Crystal record: Fr2CoF6 (Fm-3m)

The starting structure is a guess, made by putting other elements into another crystal's structure, with its cell estimated from like compounds, by learned potentials and a fit to DFT's volumes.

How was it computed?
We optimised the atoms and lattice with plane-wave r2SCAN in VASP, keeping the symmetry. For comparison we relaxed it with PBEsol (VASP).

Computing times, on virtual CPUs of a shared Intel Xeon server
Method | k-points | One run
r2SCAN (VASP) | 6×6×6 | 5.7 min on 12 CPUs
PBEsol (VASP) | 6×6×6 | 2.5 min on 4 CPUs
TPSSh (VASP) | 3×3×3 | 14 min on 16 CPUs
HSE06 (VASP) | 3×3×3 | 9.5 min on 16 CPUs
One run is the wall time to compute the 9-atom cell from scratch, at fixed geometry with those k-points, plus any analysis of its bands, orbitals and charges, which differs between methods.

r2SCAN often misses the gap of magnetic compounds like this one. The density of states is a broadened average over interpolated bands, and can be 20% or more from the value at the Fermi level itself. The spins were started parallel, and another order may lie lower.

What does the calculation predict?
Formation energy (eV/atom): r2SCAN gives −2.479
Density of states within 0.4 eV of E_F (states/eV per atom): PBEsol gives 0.48

LMBJ in the program VASP has no result, as it failed a test of convergence.

What is known of its stability?
At 0 K, PBEsol finds no imaginary vibration at the zone centre.

Where are the atoms?
The crystal is cubic (Fm-3m). Its primitive cell in JSON:
{"lattice_angstrom": [[0.0, 4.5427, 4.5427], [4.5427, 0.0, 4.5427], [4.5427, 4.5427, 0.0]], "species": ["F", "F", "F", "F", "F", "F", "Co", "Fr", "Fr"], "fractional": [[0.7957, 0.2043, 0.2043], [0.2043, 0.7957, 0.7957], [0.2043, 0.7957, 0.2043], [0.7957, 0.2043, 0.7957], [0.2043, 0.2043, 0.7957], [0.7957, 0.7957, 0.2043], [0.0, 0.0, 0.0], [0.25, 0.25, 0.25], [0.75, 0.75, 0.75]]}

Co has 6 F at 1.86 Å.